Relaxed crystal structures

Ba3Sc4O9 (R-3), relaxed in HSE06:
{"group": "R-3", "cell": {"a": 5.781, "c": 23.784}, "sites": [["Ba", "3a", 0, 0, 0], ["Ba", "6c", 0, 0, 0.4209], ["Sc", "6c", 0, 0, 0.1576], ["Sc", "6c", 0, 0, 0.282], ["O", "9e", 0.5, 0, 0], ["O", "18f", 0.0118, 0.4763, 0.4441]]}
